Relaxed crystal structures

LaVMn2 (P4/nmm), relaxed in r2SCAN:
{"group": "P4/nmm", "origin": 2, "cell": {"a": 3.154, "c": 15.603}, "sites": [["La", "2c", 0.25, 0.25, 0.1132], ["V", "2c", 0.25, 0.25, 0.5468], ["Mn", "2c", 0.25, 0.25, 0.3617], ["Mn", "2c", 0.25, 0.25, 0.7337]]}

LaVMn2 (P4/nmm), relaxed in r2SCAN:
{"group": "P4/nmm", "origin": 2, "cell": {"a": 4.414, "c": 24.417}, "sites": [["V", "2a", 0.75, 0.25, 0], ["Mn", "2c", 0.25, 0.25, 0.0585], ["Mn", "2c", 0.25, 0.25, 0.9415], ["Mn", "4f", 0.75, 0.25, 0.1217], ["V", "2c", 0.25, 0.25, 0.1811], ["V", "2c", 0.25, 0.25, 0.8182], ["Mn", "4f", 0.75, 0.25, 0.2375], ["La", "2c", 0.25, 0.25, 0.3238], ["La", "2c", 0.25, 0.25, 0.6439], ["La", "2c", 0.25, 0.25, 0.4545]]}

LaVMn2 (P4/nmm), relaxed in r2SCAN:
{"group": "P4/nmm", "origin": 2, "cell": {"a": 4.392, "c": 57.119}, "sites": [["V", "2a", 0.75, 0.25, 0], ["Mn", "2c", 0.25, 0.25, 0.025], ["Mn", "2c", 0.25, 0.25, 0.975], ["Mn", "4f", 0.75, 0.25, 0.0518], ["V", "2c", 0.25, 0.25, 0.0768], ["V", "2c", 0.25, 0.25, 0.9232], ["Mn", "4f", 0.75, 0.25, 0.1018], ["Mn", "2c", 0.25, 0.25, 0.1287], ["Mn", "2c", 0.25, 0.25, 0.8713], ["V", "4f", 0.75, 0.25, 0.1537], ["Mn", "2c", 0.25, 0.25, 0.1787], ["Mn", "2c", 0.25, 0.25, 0.8212], ["Mn", "4f", 0.75, 0.25, 0.2057], ["V", "2c", 0.25, 0.25, 0.2311], ["V", "2c", 0.25, 0.25, 0.7686], ["Mn", "4f", 0.75, 0.25, 0.2553], ["La", "2c", 0.25, 0.25, 0.2923], ["La", "2c", 0.25, 0.25, 0.6938], ["La", "2c", 0.25, 0.25, 0.3482], ["La", "2c", 0.25, 0.25, 0.6138], ["La", "2c", 0.25, 0.25, 0.4213], ["La", "2c", 0.25, 0.25, 0.5537], ["La", "2c", 0.25, 0.25, 0.4815]]}

LaVMn2 (R-3m), relaxed in r2SCAN:
{"group": "R-3m", "cell": {"a": 5.776, "c": 25.133}, "sites": [["La", "3a", 0, 0, 0], ["La", "6c", 0, 0, 0.148], ["V", "3b", 0, 0, 0.5], ["V", "6c", 0, 0, 0.3323], ["Mn", "18h", 0.4944, 0.5056, 0.0778]]}

LaVMn2 (P-3m1), relaxed in r2SCAN:
{"group": "P-3m1", "cell": {"a": 4.227, "c": 27.661}, "sites": [["V", "1a", 0, 0, 0], ["Mn", "2d", "1/3", "2/3", 0.0312], ["V", "2d", "2/3", "1/3", 0.0634], ["Mn", "2c", 0, 0, 0.0931], ["V", "2d", "1/3", "2/3", 0.1266], ["Mn", "2d", "2/3", "1/3", 0.1564], ["Mn", "2c", 0, 0, 0.1895], ["Mn", "2d", "1/3", "2/3", 0.2139], ["La", "2d", "2/3", "1/3", 0.2843], ["La", "2d", "1/3", "2/3", 0.392], ["La", "1b", 0, 0, 0.5]]}

LaVMn2 (P4/nmm), relaxed in r2SCAN:
{"group": "P4/nmm", "origin": 2, "cell": {"a": 4.326, "c": 25.259}, "sites": [["V", "2a", 0.75, 0.25, 0], ["Mn", "2c", 0.25, 0.25, 0.0588], ["Mn", "2c", 0.25, 0.25, 0.9419], ["V", "4f", 0.75, 0.25, 0.1187], ["Mn", "2c", 0.25, 0.25, 0.175], ["Mn", "2c", 0.25, 0.25, 0.8259], ["Mn", "4f", 0.75, 0.25, 0.2364], ["La", "2c", 0.25, 0.25, 0.3212], ["La", "2c", 0.25, 0.25, 0.6434], ["La", "2c", 0.25, 0.25, 0.4558]]}

LaVMn2 (P3), relaxed in r2SCAN:
{"group": "P3", "cell": {"a": 7.402, "c": 24.359}, "sites": [["La", "1a", 0, 0, 0.0026], ["La", "1b", "1/3", "2/3", 0], ["La", "1c", "2/3", "1/3", 0.0019], ["Mn", "3d", 0.3347, 0.0004, 0.0813], ["Mn", "3d", 0.6674, -0.0003, 0.1079], ["Mn", "1a", 0, 0, 0.1459], ["Mn", "1b", "1/3", "2/3", 0.1458], ["Mn", "1c", "2/3", "1/3", 0.1459], ["V", "3d", 0.3335, 0.0001, 0.1795], ["Mn", "3d", 0.6664, 0, 0.2172], ["V", "1a", 0, 0, 0.2507], ["V", "1b", "1/3", "2/3", 0.2509], ["V", "1c", "2/3", "1/3", 0.2509], ["Mn", "3d", 0.3334, 0, 0.2875], ["V", "3d", 0.666, 0, 0.3227], ["Mn", "1a", 0, 0, 0.3569], ["Mn", "1b", "1/3", "2/3", 0.3586], ["Mn", "1c", "2/3", "1/3", 0.3587], ["V", "3d", 0.3305, 0, 0.3951], ["Mn", "3d", 0.6613, 0, 0.4272], ["Mn", "1a", 0, 0, 0.4648], ["V", "1b", "1/3", "2/3", 0.4667], ["V", "1c", "2/3", "1/3", 0.4667], ["Mn", "3d", 0.3406, -0.0004, 0.5009], ["Mn", "3d", 0.6779, 0.0004, 0.53], ["La", "1a", 0, 0, 0.6123], ["La", "1b", "1/3", "2/3", 0.607], ["La", "1c", "2/3", "1/3", 0.608], ["La", "3d", 0.5085, 0.0036, 0.7406], ["La", "1a", 0, 0, 0.7492], ["La", "3d", 0.8279, 0.6686, 0.8694], ["La", "1b", "1/3", "2/3", 0.8601]]}

LaVMn2 (P21/c), relaxed in r2SCAN:
{"group": "P2_1/a", "cell": {"a": 6.146, "b": 4.202, "c": 25.377, "beta": 85.89}, "sites": [["V", "4e", -0.0124, 0.2498, 0.042], ["Mn", "4e", 0.2378, 0.7499, 0.0415], ["V", "4e", -0.0374, 0.7489, 0.1268], ["Mn", "4e", 0.2135, 0.2514, 0.1236], ["Mn", "4e", -0.0629, 0.2455, 0.2101], ["Mn", "4e", 0.1908, 0.758, 0.205], ["La", "4e", 0.1173, 0.5398, 0.3196], ["La", "4e", 0.2091, 0.0226, 0.4382]]}

LaVMn2 (P2/c), relaxed in r2SCAN:
{"group": "P2/c", "cell": {"a": 37.88, "b": 4.212, "c": 6.163, "beta": 87.58}, "sites": [["Mn", "2a", 0, 0, 0], ["Mn", "2e", 0, 0.499, 0.25], ["V", "4g", 0.0553, 0.5001, -0.0144], ["Mn", "4g", 0.0578, -0.0009, 0.235], ["V", "4g", 0.1129, 0.0005, -0.0294], ["Mn", "4g", 0.1125, 0.5, 0.2206], ["V", "4g", 0.1699, 0.5013, -0.0443], ["Mn", "4g", 0.1679, 0.002, 0.2064], ["Mn", "4g", 0.2252, 0.0054, -0.0575], ["Mn", "4g", 0.223, 0.5091, 0.1899], ["La", "4g", 0.2994, 0.27, 0.2199], ["La", "4g", 0.3794, 0.7618, 0.3313], ["La", "4g", 0.4598, 0.2563, 0.4456]]}

LaVMn2 (P21/c), relaxed in r2SCAN:
{"group": "P2_1/c", "cell": {"a": 37.914, "b": 4.202, "c": 6.169, "beta": 87.16}, "sites": [["Mn", "4e", -0.0002, 0.7506, -0.1249], ["V", "4e", 0.0546, 0.2502, -0.1416], ["Mn", "4e", 0.0566, 0.7497, 0.1078], ["V", "4e", 0.1116, 0.7498, -0.1589], ["Mn", "4e", 0.1115, 0.2501, 0.0912], ["V", "4e", 0.1687, 0.2491, -0.1761], ["Mn", "4e", 0.1667, 0.7519, 0.0744], ["Mn", "4e", 0.2244, 0.746, -0.1938], ["Mn", "4e", 0.2213, 0.2588, 0.0592], ["La", "4e", 0.2978, 0.0375, -0.0005], ["La", "4e", 0.3774, 0.5215, 0.1017], ["La", "4e", 0.4596, 0.0249, 0.2012]]}

LaVMn2 (Cmcm), relaxed in r2SCAN:
{"group": "Cmcm", "cell": {"a": 4.254, "b": 92.166, "c": 4.254}, "sites": [["La", "4c", 0, 0.1341, 0.25], ["La", "4c", 0, 0.1863, 0.25], ["La", "4c", 0, 0.2374, 0.25], ["La", "4c", 0, 0.288, 0.25], ["La", "4c", 0, 0.3399, 0.25], ["V", "4c", 0, 0.0239, 0.25], ["V", "4c", 0, 0.0564, 0.25], ["V", "4c", 0, 0.411, 0.25], ["V", "4c", 0, 0.4437, 0.25], ["V", "4c", 0, 0.4762, 0.25], ["Mn", "4c", 0, 0.0887, 0.25], ["Mn", "4c", 0, 0.3782, 0.25], ["Mn", "4c", 0, 0.5085, 0.25], ["Mn", "4c", 0, 0.5402, 0.25], ["Mn", "4c", 0, 0.5721, 0.25], ["Mn", "4c", 0, 0.6054, 0.25], ["Mn", "4c", 0, 0.8946, 0.25], ["Mn", "4c", 0, 0.9279, 0.25], ["Mn", "4c", 0, 0.9598, 0.25], ["Mn", "4c", 0, 0.9915, 0.25]]}
